Relaxed structures from a DFT study of Zn on Mo's site in free-standing monolayer 2H-MoTe2

They can include metastable forms and reference structures, such as a clean host or a free molecule. Learned potentials proposed many of the starting structures, and made any amorphous part.

A slab (Mo35Te72Zn, charge +2, net moment 4 μB), relaxed in rev-vdW-DF2:
108
Lattice="21.2289 0 0 -10.6145 18.3848 0 0 0 20" pbc="T T F"
Te -1.774 5.188 8.111
Te 1.773 5.175 8.127
Te -7.029 14.263 8.134
Te 7.019 14.262 8.127
Te -5.253 17.341 8.134
Te 5.236 17.328 8.111
Te 7.085 2.041 8.194
Te 14.151 2.039 8.194
Te 17.705 2.035 8.196
Te 3.547 2.051 8.18
Te 10.614 2.05 8.173
Te 5.308 5.114 8.194
Te 8.845 5.108 8.188
Te 12.384 5.107 8.193
Te 15.925 5.11 8.194
Te -3.548 8.18 8.193
Te 0.003 8.186 8.207
Te 3.549 8.18 8.186
Te 7.083 8.168 8.173
Te 10.613 8.171 8.188
Te 14.146 8.167 8.172
Te -5.303 11.224 8.186
Te -1.765 11.239 8.177
Te 1.765 11.238 8.178
Te 5.305 11.222 8.186
Te 8.839 11.231 8.194
Te 12.39 11.229 8.193
Te -3.53 14.295 8.207
Te -0.001 14.294 8.177
Te 3.527 14.29 8.208
Te 10.612 14.288 8.18
Te -1.757 17.366 8.186
Te 1.757 17.368 8.193
Te -0.006 2.19 8.277
Te -8.758 17.311 8.283
Te 8.717 17.295 8.278
Mo 3.719 0.013 10
Mo 10.611 0.025 10
Zn 21.2 0.02 10
Mo 5.311 3.066 10
Mo 8.857 3.061 10
Mo 12.378 3.051 10
Mo 15.926 3.061 10
Mo 1.883 3.236 10
Mo -1.864 3.273 10
Mo -3.508 6.121 10
Mo -0.009 6.099 10
Mo 3.515 6.135 10
Mo 7.075 6.141 10
Mo 10.612 6.13 10
Mo 14.161 6.14 10
Mo -1.781 9.21 10
Mo 1.787 9.208 10
Mo 5.327 9.181 10
Mo 8.834 9.188 10
Mo 12.393 9.184 10
Mo 15.899 9.183 10
Mo -3.532 12.237 10
Mo 3.535 12.234 10
Mo -7.059 12.269 10
Mo -0.001 12.257 10
Mo 7.059 12.274 10
Mo 10.615 12.253 10
Mo 8.754 15.136 10
Mo 12.464 15.157 10
Mo -5.332 15.335 10
Mo -1.749 15.326 10
Mo 1.748 15.322 10
Mo 5.329 15.343 10
Mo -3.54 18.365 10
Mo 3.56 18.363 10
Mo 6.849 18.363 10
Te -0.006 2.191 11.723
Te -8.758 17.311 11.717
Te 8.718 17.295 11.721
Te 7.085 2.041 11.806
Te 14.151 2.039 11.806
Te 17.705 2.035 11.804
Te 3.547 2.051 11.82
Te 10.614 2.051 11.828
Te 5.308 5.114 11.806
Te 8.845 5.108 11.811
Te 12.384 5.107 11.807
Te 15.925 5.11 11.806
Te -3.548 8.18 11.807
Te 0.003 8.186 11.792
Te 3.549 8.18 11.813
Te 7.083 8.168 11.827
Te 10.613 8.171 11.811
Te 14.146 8.167 11.828
Te -5.303 11.224 11.814
Te -1.765 11.239 11.823
Te 1.765 11.238 11.821
Te 5.305 11.222 11.813
Te 8.839 11.231 11.806
Te 12.39 11.229 11.806
Te -3.53 14.295 11.793
Te -0.001 14.294 11.823
Te 3.528 14.29 11.792
Te 10.612 14.288 11.82
Te -1.757 17.366 11.814
Te 1.757 17.368 11.807
Te -1.774 5.188 11.889
Te 1.773 5.176 11.873
Te -7.029 14.263 11.866
Te 7.02 14.262 11.873
Te -5.253 17.341 11.866
Te 5.236 17.328 11.889

A slab (Mo35Te72Zn, charge +1, net moment 5 μB), relaxed in rev-vdW-DF2:
108
Lattice="21.2289 0 0 -10.6145 18.3848 0 0 0 20" pbc="T T F"
Te -1.776 5.173 8.133
Te 1.776 5.173 8.133
Te -7.022 14.26 8.133
Te 7.022 14.26 8.133
Te -5.247 17.336 8.133
Te 5.246 17.336 8.132
Te 3.544 2.046 8.192
Te 7.083 2.039 8.195
Te 10.614 2.047 8.18
Te 14.146 2.039 8.195
Te 17.686 2.045 8.194
Te 5.308 5.115 8.195
Te 8.845 5.107 8.192
Te 12.384 5.107 8.192
Te 15.922 5.114 8.196
Te -3.546 8.182 8.189
Te 0 8.183 8.208
Te 3.545 8.182 8.189
Te 7.08 8.168 8.18
Te 10.615 8.171 8.192
Te 14.149 8.168 8.18
Te -5.301 11.223 8.189
Te -1.764 11.238 8.182
Te 1.764 11.238 8.182
Te 5.301 11.223 8.188
Te 8.839 11.231 8.195
Te 12.39 11.231 8.195
Te -3.527 14.293 8.208
Te 0 14.293 8.182
Te 3.527 14.293 8.208
Te 10.615 14.293 8.192
Te -1.756 17.364 8.189
Te 1.755 17.364 8.188
Te -0.001 2.165 8.271
Te -8.739 17.302 8.268
Te 8.738 17.302 8.271
Mo 10.614 0.015 10.001
Mo 5.314 3.068 10
Mo 8.854 3.058 10.001
Mo 12.375 3.058 10.001
Mo 15.915 3.067 10
Mo -1.859 3.23 9.999
Mo 1.859 3.229 9.999
Mo -3.518 6.14 10.001
Mo -0.001 6.106 10
Mo 3.519 6.14 10.001
Mo 7.076 6.138 10.001
Mo 10.615 6.128 10.001
Mo 14.153 6.138 10.001
Mo -1.782 9.207 10.002
Mo 1.782 9.207 10.001
Mo 5.32 9.184 10.001
Mo 8.836 9.187 10.001
Mo 12.393 9.188 10.001
Mo 15.908 9.185 10.002
Mo -3.532 12.238 10.002
Mo 3.532 12.237 10.001
Mo 10.615 12.249 10
Mo -7.056 12.267 10.001
Mo 0 12.256 10.002
Mo 7.056 12.267 10
Mo -8.747 15.161 9.999
Mo 8.747 15.16 9.999
Mo -5.326 15.331 10
Mo -1.75 15.324 10.001
Mo 1.749 15.324 10.001
Mo 5.326 15.331 10
Mo -6.889 18.38 9.999
Mo -3.538 18.362 10.001
Mo 3.537 18.361 10
Mo 6.887 18.379 9.999
Zn 10.614 18.382 9.997
Te 0 2.163 11.726
Te -8.742 17.303 11.727
Te 8.738 17.302 11.727
Te 3.543 2.045 11.806
Te 7.082 2.039 11.806
Te 10.614 2.047 11.823
Te 14.146 2.039 11.806
Te 17.687 2.045 11.806
Te 5.307 5.114 11.806
Te 8.845 5.107 11.81
Te 12.384 5.106 11.81
Te 15.922 5.113 11.806
Te -3.546 8.181 11.814
Te 0 8.182 11.794
Te 3.545 8.181 11.814
Te 7.081 8.168 11.823
Te 10.615 8.171 11.81
Te 14.148 8.168 11.823
Te -5.302 11.224 11.814
Te -1.765 11.237 11.821
Te 1.765 11.237 11.822
Te 5.302 11.223 11.814
Te 8.839 11.231 11.805
Te 12.39 11.232 11.806
Te -3.528 14.293 11.794
Te 0 14.294 11.821
Te 3.528 14.293 11.794
Te 10.615 14.294 11.805
Te -1.757 17.364 11.814
Te 1.756 17.364 11.814
Te -1.776 5.172 11.868
Te 1.775 5.172 11.867
Te -7.024 14.261 11.867
Te 7.023 14.261 11.867
Te -5.248 17.336 11.867
Te 5.247 17.336 11.868

A slab (Mo35Te72Zn, net moment 4 μB), relaxed in rev-vdW-DF2:
108
Lattice="21.2289 0 0 -10.6145 18.3848 0 0 0 20" pbc="T T F"
Te 1.795 5.192 8.138
Te 7.014 14.233 8.137
Te -7.041 14.281 8.13
Te -5.273 17.343 8.13
Te 7.083 2.037 8.195
Te 10.623 2.043 8.179
Te 14.163 2.035 8.186
Te 17.724 2.024 8.193
Te 3.542 2.053 8.199
Te 0.057 2.21 8.17
Te 5.315 5.117 8.188
Te 8.852 5.103 8.189
Te 12.394 5.101 8.187
Te 15.934 5.102 8.186
Te -1.771 5.161 8.155
Te -3.542 8.185 8.18
Te -0.002 8.193 8.194
Te 3.544 8.192 8.18
Te 7.081 8.168 8.18
Te 10.621 8.168 8.188
Te 14.157 8.164 8.179
Te -5.307 11.231 8.185
Te -1.772 11.243 8.178
Te 1.758 11.241 8.178
Te 5.291 11.219 8.179
Te 8.84 11.224 8.187
Te 12.392 11.234 8.194
Te -3.543 14.302 8.208
Te -0.009 14.298 8.178
Te 3.517 14.29 8.193
Te 10.608 14.293 8.197
Te 8.722 17.229 8.163
Te 5.257 17.338 8.154
Te -1.765 17.366 8.185
Te 1.754 17.36 8.18
Te -8.835 17.36 8.332
Mo 3.712 -0.001 10.002
Mo 10.614 0.007 9.996
Zn 20.94 0.16 9.97
Mo 5.32 3.076 9.998
Mo 8.86 3.055 9.996
Mo 12.39 3.055 9.994
Mo 15.937 3.055 9.991
Mo -1.785 3.178 9.988
Mo 1.853 3.239 9.995
Mo 0.013 6.136 9.993
Mo 7.082 6.135 9.996
Mo 10.624 6.123 9.995
Mo 14.164 6.128 9.994
Mo -3.529 6.15 9.994
Mo 3.54 6.163 9.996
Mo -1.78 9.211 9.995
Mo 1.775 9.211 9.995
Mo 5.313 9.189 9.995
Mo 8.843 9.184 9.995
Mo 12.399 9.185 9.996
Mo 15.915 9.189 9.996
Mo -3.539 12.243 9.997
Mo 3.525 12.242 9.995
Mo 7.047 12.237 9.995
Mo 10.61 12.241 9.996
Mo -7.058 12.279 9.997
Mo -0.008 12.261 9.996
Mo -8.758 15.173 10.001
Mo 8.736 15.163 9.991
Mo -5.342 15.341 9.999
Mo -1.758 15.328 9.997
Mo 1.747 15.32 9.995
Mo 5.305 15.305 9.992
Mo 6.969 18.341 9.986
Mo -3.548 18.358 9.998
Mo 3.523 18.366 9.993
Te -8.82 17.35 11.682
Te 7.084 2.037 11.799
Te 10.625 2.043 11.812
Te 14.166 2.035 11.799
Te 17.727 2.021 11.782
Te 3.541 2.057 11.798
Te 0.058 2.193 11.797
Te 5.314 5.119 11.804
Te 8.853 5.104 11.803
Te 12.395 5.101 11.803
Te 15.935 5.099 11.799
Te -1.77 5.155 11.829
Te -3.541 8.183 11.809
Te -0.003 8.191 11.795
Te 3.543 8.193 11.811
Te 7.081 8.169 11.811
Te 10.621 8.167 11.803
Te 14.157 8.163 11.812
Te -5.306 11.229 11.808
Te -1.771 11.242 11.814
Te 1.758 11.241 11.812
Te 5.291 11.22 11.811
Te 8.839 11.224 11.803
Te 12.391 11.233 11.798
Te 7.015 14.236 11.848
Te -3.54 14.301 11.787
Te -0.007 14.297 11.814
Te 3.52 14.292 11.794
Te 10.602 14.292 11.796
Te 8.741 17.239 11.797
Te 5.264 17.34 11.827
Te -1.763 17.366 11.808
Te 1.757 17.36 11.809
Te 1.794 5.192 11.85
Te -7.04 14.277 11.869
Te -5.268 17.343 11.87

A slab (Mo35Te72Zn, charge -1, net moment 1 μB), relaxed in r2SCAN+rVV10:
108
Lattice="21.2375 0 0 -10.6187 18.3922 0 0 0 20" pbc="T T F"
Te 3.556 2.053 8.135
Te -0.07 2.278 8.071
Te -1.801 5.213 8.149
Te -7.004 14.225 8.149
Te -8.68 17.192 8.069
Te 7.093 2.038 8.2
Te 10.624 2.04 8.218
Te 14.166 2.022 8.242
Te 5.312 5.123 8.2
Te 8.853 5.111 8.21
Te 12.392 5.101 8.232
Te 15.926 5.104 8.23
Te 1.777 5.162 8.182
Te -3.546 8.195 8.22
Te 0.003 8.205 8.214
Te 3.541 8.197 8.199
Te 7.079 8.181 8.218
Te 10.614 8.18 8.232
Te 14.154 8.171 8.22
Te -5.295 11.223 8.219
Te -1.761 11.244 8.21
Te 1.769 11.249 8.218
Te 5.303 11.239 8.233
Te 12.383 11.24 8.229
Te 8.835 11.256 8.242
Te -3.511 14.292 8.213
Te 0.008 14.299 8.218
Te 7.025 14.298 8.199
Te -5.259 17.349 8.182
Te 5.276 17.326 8.199
Te -1.749 17.36 8.199
Te 1.767 17.365 8.233
Te 17.719 2.006 8.294
Te 3.536 14.303 8.26
Te 10.597 14.342 8.294
Te 8.968 17.439 8.598
Zn 0.716 0.412 9.796
Mo 3.605 0.02 9.934
Mo 1.82 3.11 9.934
Mo 12.386 3.05 10.022
Mo 5.301 3.06 9.97
Mo 8.851 3.068 10.002
Mo 15.914 3.073 10.032
Mo -1.788 3.271 9.995
Mo 7.083 6.131 10.002
Mo 10.613 6.127 10.014
Mo 14.16 6.138 10.02
Mo -3.538 6.16 10.015
Mo -0.026 6.153 9.99
Mo 3.543 6.165 9.991
Mo -1.769 9.216 10.011
Mo 1.779 9.209 10.009
Mo 5.302 9.188 10.015
Mo 8.835 9.201 10.022
Mo 12.396 9.194 10.02
Mo 15.922 9.192 10.017
Mo -7.053 12.248 10.015
Mo 3.527 12.243 10.029
Mo 10.619 12.245 10.032
Mo -3.522 12.252 10.011
Mo -0.002 12.26 10.017
Mo 7.047 12.276 10.038
Mo -8.68 15.208 9.995
Mo -5.302 15.292 9.99
Mo -1.754 15.328 10.009
Mo 1.748 15.325 10.029
Mo -3.508 18.377 9.991
Mo -0.01 18.389 10.015
Mo 3.536 18.357 10.039
Mo 8.686 15.181 10.091
Mo 5.31 15.327 10.06
Mo 6.871 18.323 10.091
Te -0.059 2.124 11.735
Te -8.809 17.278 11.735
Te 3.523 2.033 11.753
Te 7.064 2.04 11.776
Te 10.605 2.043 11.808
Te 14.156 2.034 11.819
Te 17.736 2.062 11.786
Te 1.771 5.103 11.762
Te 5.299 5.097 11.776
Te 8.841 5.104 11.802
Te 12.386 5.105 11.806
Te 15.93 5.119 11.814
Te -3.54 8.194 11.81
Te 0.007 8.185 11.793
Te 3.534 8.17 11.81
Te 7.072 8.162 11.808
Te 10.614 8.173 11.806
Te 14.157 8.173 11.819
Te -5.292 11.229 11.81
Te -1.765 11.242 11.816
Te 1.758 11.232 11.819
Te 5.292 11.214 11.821
Te 8.84 11.241 11.819
Te 12.398 11.235 11.814
Te -7.004 14.252 11.849
Te -3.527 14.305 11.793
Te -0.012 14.297 11.819
Te 3.509 14.287 11.82
Te 10.654 14.328 11.786
Te 8.73 17.302 11.805
Te -5.313 17.373 11.762
Te -1.776 17.367 11.81
Te 1.74 17.367 11.821
Te -1.777 5.2 11.85
Te 6.995 14.247 11.931
Te 5.217 17.326 11.931

A slab (Mo35Te72Zn, charge -1, net moment 3 μB), relaxed in rev-vdW-DF2:
108
Lattice="21.2289 0 0 -10.6145 18.3848 0 0 0 20" pbc="T T F"
Te 3.552 2.05 8.146
Te -0.077 2.298 8.054
Te -8.662 17.169 8.053
Te 7.092 2.033 8.199
Te 10.623 2.038 8.219
Te 14.159 2.024 8.247
Te 5.307 5.124 8.199
Te 8.848 5.108 8.215
Te 12.387 5.1 8.233
Te 15.92 5.105 8.233
Te -1.798 5.201 8.157
Te 1.778 5.18 8.16
Te -3.543 8.192 8.221
Te 0.003 8.204 8.22
Te 3.544 8.2 8.205
Te 7.077 8.179 8.218
Te 10.611 8.176 8.233
Te 14.15 8.169 8.225
Te -5.291 11.219 8.221
Te -1.757 11.241 8.216
Te 1.773 11.249 8.219
Te 5.305 11.241 8.233
Te 8.832 11.249 8.246
Te 12.382 11.234 8.233
Te -7.008 14.226 8.156
Te -3.508 14.285 8.219
Te 0.014 14.295 8.22
Te 7.039 14.301 8.204
Te -5.239 17.333 8.159
Te 5.292 17.33 8.205
Te -1.741 17.353 8.205
Te 1.774 17.358 8.233
Te 17.694 2.014 8.271
Te 3.545 14.303 8.264
Te 10.591 14.316 8.271
Te 8.964 17.431 8.549
Zn 0.788 0.456 9.754
Mo 1.807 3.154 9.94
Mo -6.979 18.372 9.938
Mo 10.615 -0.001 10.033
Mo 5.306 3.062 9.981
Mo 8.848 3.06 10.019
Mo 12.379 3.052 10.039
Mo 15.913 3.071 10.05
Mo -1.828 3.246 10.011
Mo -0.013 6.143 10.005
Mo 7.075 6.131 10.018
Mo 10.61 6.125 10.032
Mo 14.154 6.134 10.038
Mo -3.534 6.16 10.034
Mo 3.534 6.162 10.007
Mo -1.77 9.212 10.031
Mo 1.78 9.211 10.027
Mo 5.307 9.192 10.033
Mo 8.833 9.193 10.039
Mo 12.39 9.19 10.038
Mo 15.919 9.19 10.036
Mo -7.046 12.244 10.034
Mo -3.521 12.245 10.031
Mo 3.532 12.241 10.046
Mo 10.617 12.244 10.048
Mo 0.004 12.258 10.036
Mo -8.716 15.177 10.009
Mo -5.301 15.301 10.004
Mo -1.747 15.32 10.027
Mo 1.753 15.322 10.047
Mo -3.511 18.363 10.007
Mo 7.046 12.278 10.054
Mo 8.725 15.191 10.095
Mo 5.325 15.33 10.073
Mo 3.542 18.347 10.055
Mo 6.906 18.345 10.095
Te -0.056 2.111 11.742
Te -8.818 17.281 11.739
Te 3.513 2.027 11.754
Te 7.058 2.037 11.806
Te 10.602 2.042 11.843
Te 14.15 2.033 11.848
Te 17.713 2.064 11.834
Te 1.769 5.108 11.809
Te 5.293 5.093 11.805
Te 8.835 5.1 11.831
Te 12.381 5.104 11.841
Te 15.925 5.119 11.846
Te -3.537 8.19 11.847
Te 0.008 8.179 11.822
Te 3.536 8.171 11.84
Te 7.07 8.159 11.842
Te 10.611 8.17 11.84
Te -5.29 11.226 11.847
Te -1.761 11.239 11.85
Te 8.836 11.236 11.847
Te 12.396 11.231 11.846
Te -3.527 14.302 11.822
Te 3.522 14.289 11.848
Te 10.645 14.307 11.832
Te 8.779 17.323 11.799
Te -5.306 17.362 11.808
Te -1.77 17.361 11.84
Te -1.774 5.186 11.873
Te 14.152 8.17 11.851
Te 1.763 11.233 11.853
Te 5.296 11.218 11.856
Te -7.011 14.256 11.872
Te -0.005 14.294 11.853
Te 7.017 14.259 11.947
Te 5.244 17.331 11.947
Te 1.749 17.361 11.857

A slab (Mo35Te72Zn, charge -2, net moment 2 μB), relaxed in r2SCAN+rVV10:
108
Lattice="21.2375 0 0 -10.6187 18.3922 0 0 0 20" pbc="T T F"
Te -8.496 17.17 7.956
Te -6.951 14.187 8.217
Te -5.155 17.326 8.247
Te 3.53 2.094 8.305
Te 0.01 2.24 8.326
Te 1.777 5.226 8.325
Te 6.966 14.238 8.331
Te 7.103 2.042 8.359
Te 10.643 2.04 8.404
Te 14.182 2.032 8.435
Te 5.308 5.142 8.367
Te 8.859 5.11 8.388
Te 12.404 5.1 8.413
Te 15.943 5.092 8.434
Te -1.783 5.173 8.387
Te -3.538 8.185 8.398
Te -0.006 8.205 8.406
Te 3.535 8.211 8.374
Te 7.077 8.18 8.381
Te 10.622 8.173 8.394
Te 14.168 8.16 8.398
Te -5.281 11.205 8.376
Te -1.755 11.233 8.384
Te 1.757 11.246 8.39
Te 5.274 11.225 8.386
Te 8.822 11.239 8.369
Te 12.393 11.234 8.36
Te -3.477 14.272 8.355
Te 0.014 14.293 8.39
Te 3.506 14.293 8.414
Te 10.565 14.351 8.37
Te 5.246 17.341 8.407
Te 8.696 17.267 8.394
Te -1.719 17.36 8.367
Te 1.764 17.361 8.406
Te 17.744 2.015 8.471
Zn -10.363 18.279 9.38
Mo -8.65 15.229 9.987
Mo -6.932 18.347 9.967
Mo 5.317 3.073 10.118
Mo 1.817 3.247 10.13
Mo -7.05 12.264 10.14
Mo 10.615 12.254 10.13
Mo -5.288 15.299 10.087
Mo -3.503 18.362 10.138
Mo 8.855 3.061 10.173
Mo 12.398 3.06 10.21
Mo 15.944 3.053 10.233
Mo -1.768 3.204 10.224
Mo 7.082 6.139 10.17
Mo 10.623 6.129 10.188
Mo 14.163 6.134 10.207
Mo -3.532 6.177 10.211
Mo 0.006 6.162 10.188
Mo 3.533 6.187 10.166
Mo -5.306 9.192 10.192
Mo -1.78 9.219 10.198
Mo 1.776 9.22 10.19
Mo 5.302 9.194 10.181
Mo 8.841 9.204 10.172
Mo 12.401 9.204 10.174
Mo -3.521 12.249 10.17
Mo 3.513 12.244 10.196
Mo 7.032 12.242 10.175
Mo -0.005 12.258 10.193
Mo 8.64 15.202 10.178
Mo -1.748 15.324 10.171
Mo 1.745 15.321 10.206
Mo 5.278 15.284 10.209
Mo 6.951 18.333 10.239
Mo 0.001 18.383 10.196
Mo 3.5 18.366 10.221
Te -9.053 17.474 11.519
Te 3.52 1.976 11.832
Te 10.67 14.389 11.816
Te 7.054 2.028 11.928
Te 0.031 2.163 11.897
Te 5.298 5.093 11.935
Te 8.859 11.263 11.948
Te 12.388 11.276 11.937
Te -7.052 14.326 11.929
Te -3.551 14.315 11.931
Te -5.335 17.353 11.885
Te 10.607 2.042 11.984
Te 14.163 2.031 12.01
Te 17.752 2.023 12
Te 8.84 5.104 11.967
Te 12.387 5.112 11.993
Te 15.941 5.115 12
Te -1.767 5.193 12.026
Te 1.796 5.17 11.998
Te -3.544 8.206 12.005
Te 0.003 8.2 11.98
Te 3.543 8.189 11.984
Te 7.082 8.173 11.968
Te 10.62 8.19 11.964
Te 14.152 8.188 11.987
Te 1.755 11.24 11.997
Te 5.292 11.219 11.983
Te -5.313 11.255 11.961
Te -1.777 11.253 11.991
Te 7.003 14.227 12.044
Te -0.021 14.298 11.992
Te 3.504 14.281 11.995
Te 8.721 17.241 11.992
Te 5.239 17.323 12.04
Te -1.784 17.364 11.972
Te 1.737 17.357 12.012

A slab (Mo35Te72Zn, charge -2, net moment 2 μB), relaxed in rev-vdW-DF2:
108
Lattice="21.2289 0 0 -10.6145 18.3848 0 0 0 20" pbc="T T F"
Te -0.058 2.344 7.958
Te -8.614 17.163 7.958
Te 3.561 2.056 8.093
Te -1.806 5.202 8.144
Te 1.78 5.202 8.128
Te -7.012 14.22 8.143
Te -5.219 17.325 8.128
Te 7.104 2.032 8.183
Te 10.633 2.035 8.226
Te 5.312 5.136 8.183
Te 8.855 5.112 8.215
Te 12.392 5.1 8.243
Te 15.925 5.092 8.248
Te -3.547 8.191 8.227
Te -0.003 8.211 8.214
Te 3.543 8.21 8.2
Te 7.079 8.191 8.226
Te 10.613 8.182 8.243
Te 14.15 8.169 8.237
Te -5.295 11.217 8.227
Te -1.761 11.24 8.217
Te 5.3 11.25 8.242
Te 12.372 11.245 8.247
Te 1.771 11.253 8.227
Te -3.505 14.277 8.214
Te 0.016 14.292 8.227
Te -1.733 17.348 8.2
Te 1.778 17.349 8.242
Te 14.166 2.019 8.258
Te 17.699 1.973 8.295
Te 8.832 11.259 8.258
Te 3.544 14.303 8.275
Te 7.05 14.316 8.266
Te 10.558 14.342 8.296
Te 5.309 17.333 8.266
Te 8.984 17.443 8.556
Zn 0.632 0.365 9.576
Mo 5.304 3.062 9.947
Mo 1.809 3.152 9.874
Mo -6.98 18.375 9.874
Mo 8.849 3.062 10.013
Mo 12.386 3.053 10.049
Mo -1.814 3.237 9.983
Mo -0.014 6.142 9.985
Mo 7.076 6.133 10.013
Mo 10.613 6.127 10.039
Mo 14.158 6.134 10.048
Mo -3.528 6.16 10.037
Mo 3.53 6.165 9.991
Mo -5.308 9.192 10.045
Mo -1.773 9.212 10.032
Mo 1.776 9.208 10.025
Mo 5.298 9.195 10.036
Mo 8.837 9.2 10.049
Mo 12.391 9.194 10.048
Mo -7.044 12.25 10.037
Mo -3.523 12.243 10.032
Mo -0.005 12.254 10.041
Mo -8.717 15.195 9.984
Mo -5.302 15.301 9.985
Mo -1.752 15.319 10.025
Mo -3.511 18.359 9.991
Mo -0.002 18.375 10.036
Mo 15.92 3.061 10.066
Mo 3.523 12.244 10.059
Mo 7.039 12.257 10.071
Mo 10.611 12.257 10.065
Mo 1.751 15.314 10.059
Mo 5.294 15.313 10.109
Mo 3.519 18.352 10.071
Mo 8.731 15.246 10.157
Mo 6.956 18.324 10.157
Te -0.044 2.019 11.633
Te -8.888 17.338 11.634
Te 3.496 2.019 11.698
Te 7.045 2.036 11.784
Te 10.598 2.04 11.84
Te 17.741 2.065 11.845
Te 1.763 5.078 11.772
Te 5.286 5.082 11.784
Te 8.83 5.098 11.828
Te 12.383 5.104 11.848
Te 0.007 8.166 11.815
Te 3.529 8.159 11.835
Te 7.066 8.158 11.84
Te 10.612 8.172 11.848
Te -3.539 14.307 11.815
Te 10.659 14.332 11.844
Te -5.335 17.372 11.772
Te -1.784 17.361 11.835
Te 14.153 2.033 11.865
Te 15.935 5.116 11.852
Te -1.758 5.164 11.857
Te -3.533 8.185 11.851
Te 14.154 8.172 11.859
Te -5.292 11.232 11.851
Te -1.768 11.236 11.854
Te 1.753 11.224 11.857
Te 5.284 11.212 11.869
Te 8.838 11.24 11.864
Te 12.398 11.243 11.852
Te -7.021 14.281 11.857
Te -0.018 14.291 11.857
Te 3.502 14.278 11.878
Te 1.737 17.355 11.869
Te 7.009 14.243 11.96
Te 5.225 17.333 11.96
Te 8.683 17.269 12.042
